Relaxed structures: Fd-3m SrPd2(111) on P63/mmc Ru(0001)

1 cell of SrPd2(111) on 4 of Ru(0001), with [01-1] along [11-20]; the film is strained by −2.5% and −2.5% in the plane and +2.5% along its normal. The learned potential PET-MAD placed the film on the substrate, for up to three pairs of terminations. DFT then relaxed up to 6 Å on each side of the interface, with the rest of the substrate held and the rest of the film rigid, and the same atoms of each slab alone.

The interface (12 Pd, 24 Ru and 6 Sr atoms), relaxed in r2SCAN+rVV10:
42
Lattice="5.3983 0 0 -2.6992 4.6751 0 0 0 40.32" pbc="T T F"
Ru 0.001 1.557 7.227
Ru 2.7 1.557 7.227
Ru -1.349 3.895 7.227
Ru 1.35 3.895 7.227
Ru 1.35 0.779 9.279
Ru 4.049 0.779 9.279
Ru 0 3.117 9.279
Ru 2.699 3.117 9.279
Ru -0.001 1.557 11.43
Ru 2.699 1.557 11.43
Ru -1.35 3.895 11.43
Ru 1.349 3.895 11.43
Ru 1.334 0.776 13.568
Ru 4.048 0.778 13.57
Ru -0.007 3.119 13.554
Ru 2.693 3.129 13.568
Ru 0.002 1.565 15.696
Ru 2.694 1.56 15.662
Ru -1.343 3.89 15.697
Ru 1.344 3.89 15.696
Ru 1.385 0.797 17.723
Ru 4.004 0.804 17.72
Ru 2.7 3.076 17.723
Ru -0.001 3.117 17.773
Pd 2.699 1.559 19.996
Sr -0.001 0.001 20.46
Pd -1.345 2.344 22.264
Pd 1.344 2.342 22.265
Pd -0.002 4.671 22.264
Sr 5.395 0.005 23.907
Pd -0.003 3.12 24.568
Sr 2.698 1.562 25.109
Pd 0.002 1.563 26.849
Pd -1.352 3.9 26.846
Pd 1.347 3.899 26.845
Sr 2.698 1.558 28.537
Pd -0.001 0.004 29.144
Sr -0.002 3.119 29.73
Pd 1.356 0.786 31.445
Pd 4.038 0.787 31.446
Pd 2.696 3.11 31.445
Sr -0.003 3.119 33.122

The strained slab of Fd-3m SrPd2(111) alone (12 Pd and 6 Sr atoms), relaxed in r2SCAN+rVV10:
18
Lattice="5.3983 0 0 -2.6992 4.6751 0 0 0 26.88" pbc="T T F"
Pd 2.703 1.56 6.906
Sr 0.001 0 7.129
Pd -1.342 2.348 9.09
Pd 1.342 2.345 9.089
Pd -0.001 4.67 9.09
Sr -0.003 0.006 10.712
Pd -0.001 3.122 11.385
Sr 2.7 1.562 11.941
Pd 0.006 1.563 13.674
Pd -1.348 3.9 13.671
Pd 1.352 3.9 13.67
Sr 2.702 1.559 15.361
Pd 0.003 0.005 15.969
Sr 0.002 3.119 16.555
Pd 1.36 0.786 18.269
Pd 4.042 0.787 18.271
Pd 2.7 3.111 18.27
Sr 0.001 3.119 19.947

The interface (12 Pd, 24 Ru and 6 Sr atoms), relaxed in r2SCAN+rVV10:
42
Lattice="5.3983 0 0 -2.6992 4.6751 0 0 0 40.32" pbc="T T F"
Ru 0.001 1.557 6.935
Ru 2.7 1.557 6.935
Ru -1.349 3.895 6.935
Ru 1.35 3.895 6.935
Ru 1.35 0.779 8.987
Ru 4.049 0.779 8.987
Ru 0 3.117 8.987
Ru 2.699 3.117 8.987
Ru -0.001 1.557 11.139
Ru 2.699 1.557 11.139
Ru -1.35 3.895 11.139
Ru 1.349 3.895 11.139
Ru 1.339 0.784 13.271
Ru 4.047 0.784 13.268
Ru -0.006 3.114 13.268
Ru 2.694 3.118 13.274
Ru 2.701 1.546 15.386
Ru -0.002 1.558 15.409
Ru -1.339 3.898 15.384
Ru 1.338 3.901 15.382
Ru 2.691 3.122 17.383
Ru 1.347 0.778 17.453
Ru 4.051 0.773 17.46
Ru 0.003 3.115 17.46
Sr 2.804 2.982 20.302
Pd 1.458 0.643 22.173
Pd 4.147 0.643 22.18
Pd 0.103 2.988 22.181
Sr 2.802 2.981 23.807
Pd 0.105 1.422 24.46
Sr 0.104 4.54 25.028
Pd -1.247 2.203 26.739
Pd 1.453 2.203 26.739
Pd -2.592 4.541 26.743
Sr 0.105 4.536 28.448
Pd 2.803 2.982 29.021
Sr 0.104 1.421 29.687
Pd 2.805 1.429 31.289
Pd -1.249 3.757 31.288
Pd 1.458 3.759 31.291
Sr 0.105 1.42 33.257
Pd 0.101 4.544 33.475

The strained slab of Fd-3m SrPd2(111) alone (12 Pd and 6 Sr atoms), relaxed in r2SCAN+rVV10:
18
Lattice="5.3983 0 0 -2.6992 4.6751 0 0 0 26.88" pbc="T T F"
Sr 2.802 2.983 6.917
Pd 1.458 0.643 8.604
Pd 4.147 0.643 8.611
Pd 0.103 2.989 8.611
Sr 2.803 2.983 10.331
Pd 0.105 1.423 10.902
Sr 0.107 4.54 11.515
Pd -1.244 2.203 13.209
Pd 1.456 2.202 13.208
Pd -2.589 4.541 13.212
Sr 0.108 4.536 14.917
Pd 2.806 2.981 15.49
Sr 0.107 1.421 16.156
Pd 2.807 1.428 17.758
Pd -1.246 3.757 17.757
Pd 1.461 3.758 17.761
Sr 0.108 1.419 19.726
Pd 0.103 4.543 19.944
